Relaxed crystal structures

Tl2CuAsO4 (P21), relaxed in r2SCAN:
{"group": "P2_1", "cell": {"a": 6.282, "b": 5.244, "c": 8.671, "beta": 98.08}, "sites": [["Tl", "2a", 0.1749, -0.0332, 0.1708], ["Tl", "2a", 0.2778, 0.5, 0.5023], ["Cu", "2a", 0.4, 0.3791, 0.9934], ["As", "2a", 0.2153, 1.003, 0.7657], ["O", "2a", 0.0415, 0.8875, 0.8799], ["O", "2a", 0.1301, 0.9591, 0.5751], ["O", "2a", 0.2384, 0.3285, 0.7997], ["O", "2a", 0.5322, 0.3781, 0.1953]]}

TlF (Pm-3m), relaxed in r2SCAN:
{"group": "Pm-3m", "cell": {"a": 3.359}, "sites": [["Tl", "1a", 0, 0, 0], ["F", "1b", 0.5, 0.5, 0.5]]}

NaTl2Sr(BO3)3 (R3), relaxed in r2SCAN:
{"group": "R3", "cell": {"a": 5.134, "c": 25.227}, "sites": [["Tl", "3a", 0, 0, 0.7161], ["Tl", "3a", 0, 0, 0.2822], ["Sr", "3a", 0, 0, 0.1446], ["Na", "3a", 0, 0, 0.8584], ["B", "3a", 0, 0, 0.0006], ["B", "3a", 0, 0, 0.4415], ["B", "3a", 0, 0, 0.5608], ["O", "9b", 0.2647, -0.0072, 0.0016], ["O", "9b", 0.1815, 0.307, 0.4447], ["O", "9b", -0.0622, -0.2949, 0.5586]]}

NaTl2Ba(BO3)3 (R3), relaxed in r2SCAN:
{"group": "R3", "cell": {"a": 5.196, "c": 25.523}, "sites": [["Tl", "3a", 0, 0, 0.7142], ["Tl", "3a", 0, 0, 0.2832], ["Ba", "3a", 0, 0, 0.1422], ["Na", "3a", 0, 0, 0.8632], ["B", "3a", 0, 0, 0.0005], ["B", "3a", 0, 0, 0.4384], ["B", "3a", 0, 0, 0.5647], ["O", "9b", 0.2616, -0.008, 0.0017], ["O", "9b", 0.1613, 0.3053, 0.4418], ["O", "9b", -0.0517, -0.2884, 0.5625]]}

TlAgF2 (R-3m), relaxed in r2SCAN:
{"group": "R-3m", "cell": {"a": 3.872, "c": 15.956}, "sites": [["Tl", "3a", 0, 0, 0], ["Ag", "3b", 0, 0, 0.5], ["F", "6c", 0, 0, 0.2338]]}

K8Tl3Zn2F15 (I4mm), relaxed in r2SCAN:
{"group": "I4mm", "cell": {"a": 3.947, "c": 64.252}, "sites": [["Zn", "2a", 0, 0, 0.0319], ["Zn", "2a", 0, 0, 0.9673], ["Tl", "2a", 0, 0, 0.6454], ["Tl", "2a", 0, 0, 0.7293], ["Tl", "2a", 0, 0, 0.3536], ["K", "2a", 0, 0, 0.4996], ["K", "2a", 0, 0, 0.5619], ["K", "2a", 0, 0, 0.1043], ["K", "2a", 0, 0, 0.1874], ["K", "2a", 0, 0, 0.2706], ["K", "2a", 0, 0, 0.8122], ["K", "2a", 0, 0, 0.8949], ["K", "2a", 0, 0, 0.4372], ["F", "4b", 0, 0.5, 0.0314], ["F", "4b", 0, 0.5, 0.9677], ["F", "2a", 0, 0, -0.0004], ["F", "2a", 0, 0, 0.0638], ["F", "2a", 0, 0, 0.603], ["F", "2a", 0, 0, 0.1459], ["F", "2a", 0, 0, 0.6874], ["F", "2a", 0, 0, 0.2289], ["F", "2a", 0, 0, 0.7716], ["F", "2a", 0, 0, 0.3113], ["F", "2a", 0, 0, 0.8536], ["F", "2a", 0, 0, 0.396], ["F", "2a", 0, 0, 0.9353]]}

K8Tl3Nb2O6F9 (I4/mmm), relaxed in r2SCAN:
{"group": "I4/mmm", "cell": {"a": 3.932, "c": 65.487}, "sites": [["Tl", "2a", 0, 0, 0], ["Tl", "4e", 0, 0, 0.3769], ["Nb", "4e", 0, 0, 0.1599], ["K", "4e", 0, 0, 0.4594], ["K", "4e", 0, 0, 0.0817], ["K", "4e", 0, 0, 0.3096], ["K", "4e", 0, 0, 0.2298], ["O", "8g", 0, 0.5, 0.1564], ["O", "4e", 0, 0, 0.1877], ["F", "2b", 0, 0, 0.5], ["F", "4e", 0, 0, 0.0418], ["F", "4e", 0, 0, 0.4199], ["F", "4e", 0, 0, 0.1257], ["F", "4e", 0, 0, 0.2696]]}

K8Tl3Ta2O6F9 (I4/mmm), relaxed in r2SCAN:
{"group": "I4/mmm", "cell": {"a": 3.927, "c": 65.617}, "sites": [["Tl", "2a", 0, 0, 0], ["Tl", "4e", 0, 0, 0.3769], ["Ta", "4e", 0, 0, 0.1597], ["K", "4e", 0, 0, 0.4595], ["K", "4e", 0, 0, 0.0815], ["K", "4e", 0, 0, 0.3093], ["K", "4e", 0, 0, 0.2298], ["O", "8g", 0, 0.5, 0.1562], ["O", "4e", 0, 0, 0.1877], ["F", "2b", 0, 0, 0.5], ["F", "4e", 0, 0, 0.0417], ["F", "4e", 0, 0, 0.42], ["F", "4e", 0, 0, 0.126], ["F", "4e", 0, 0, 0.2696]]}

K8Tl3MgTaO3F12 (I4mm), relaxed in r2SCAN:
{"group": "I4mm", "cell": {"a": 3.921, "c": 65.339}, "sites": [["Ta", "2a", 0, 0, 0], ["Mg", "2a", 0, 0, 0.7657], ["Tl", "2a", 0, 0, 0.2327], ["Tl", "2a", 0, 0, 0.2989], ["Tl", "2a", 0, 0, 0.4632], ["K", "2a", 0, 0, 0.5313], ["K", "2a", 0, 0, 0.0707], ["K", "2a", 0, 0, 0.6111], ["K", "2a", 0, 0, 0.1509], ["K", "2a", 0, 0, 0.6918], ["K", "2a", 0, 0, 0.8399], ["K", "2a", 0, 0, 0.3805], ["K", "2a", 0, 0, 0.9211], ["O", "4b", 0, 0.5, 0.9964], ["O", "2a", 0, 0, 0.028], ["F", "4b", 0, 0.5, 0.2656], ["F", "2a", 0, 0, 0.571], ["F", "2a", 0, 0, 0.1106], ["F", "2a", 0, 0, 0.6512], ["F", "2a", 0, 0, 0.1902], ["F", "2a", 0, 0, 0.7346], ["F", "2a", 0, 0, 0.7967], ["F", "2a", 0, 0, 0.3408], ["F", "2a", 0, 0, 0.8803], ["F", "2a", 0, 0, 0.4196], ["F", "2a", 0, 0, 0.966]]}

K8Tl3MgNbO3F12 (I4mm), relaxed in r2SCAN:
{"group": "I4mm", "cell": {"a": 3.924, "c": 65.274}, "sites": [["Nb", "2a", 0, 0, 0], ["Mg", "2a", 0, 0, 0.7658], ["Tl", "2a", 0, 0, 0.2328], ["Tl", "2a", 0, 0, 0.299], ["Tl", "2a", 0, 0, 0.4632], ["K", "2a", 0, 0, 0.5309], ["K", "2a", 0, 0, 0.0707], ["K", "2a", 0, 0, 0.6111], ["K", "2a", 0, 0, 0.1509], ["K", "2a", 0, 0, 0.6918], ["K", "2a", 0, 0, 0.8401], ["K", "2a", 0, 0, 0.3806], ["K", "2a", 0, 0, 0.9214], ["O", "4b", 0, 0.5, 0.9965], ["O", "2a", 0, 0, 0.028], ["F", "4b", 0, 0.5, 0.2656], ["F", "2a", 0, 0, 0.5708], ["F", "2a", 0, 0, 0.1105], ["F", "2a", 0, 0, 0.6511], ["F", "2a", 0, 0, 0.1902], ["F", "2a", 0, 0, 0.7346], ["F", "2a", 0, 0, 0.7968], ["F", "2a", 0, 0, 0.3408], ["F", "2a", 0, 0, 0.8804], ["F", "2a", 0, 0, 0.4198], ["F", "2a", 0, 0, 0.9656]]}

K8Tl3Ta2O6F9 (I4mm), relaxed in r2SCAN:
{"group": "I4mm", "cell": {"a": 3.923, "c": 65.939}, "sites": [["Ta", "2a", 0, 0, 0], ["Ta", "2a", 0, 0, 0.6098], ["Tl", "2a", 0, 0, 0.5362], ["Tl", "2a", 0, 0, 0.1459], ["Tl", "2a", 0, 0, 0.2292], ["K", "2a", 0, 0, 0.0772], ["K", "2a", 0, 0, 0.6879], ["K", "2a", 0, 0, 0.7696], ["K", "2a", 0, 0, 0.3102], ["K", "2a", 0, 0, 0.8497], ["K", "2a", 0, 0, 0.3895], ["K", "2a", 0, 0, 0.9294], ["K", "2a", 0, 0, 0.4687], ["O", "4b", 0, 0.5, 0.0037], ["O", "4b", 0, 0.5, 0.1134], ["O", "2a", 0, 0, 0.9723], ["O", "2a", 0, 0, 0.5821], ["F", "2a", 0, 0, 0.0337], ["F", "2a", 0, 0, 0.6436], ["F", "2a", 0, 0, 0.1896], ["F", "2a", 0, 0, 0.7282], ["F", "2a", 0, 0, 0.2715], ["F", "2a", 0, 0, 0.8104], ["F", "2a", 0, 0, 0.3504], ["F", "2a", 0, 0, 0.8902], ["F", "2a", 0, 0, 0.4296]]}
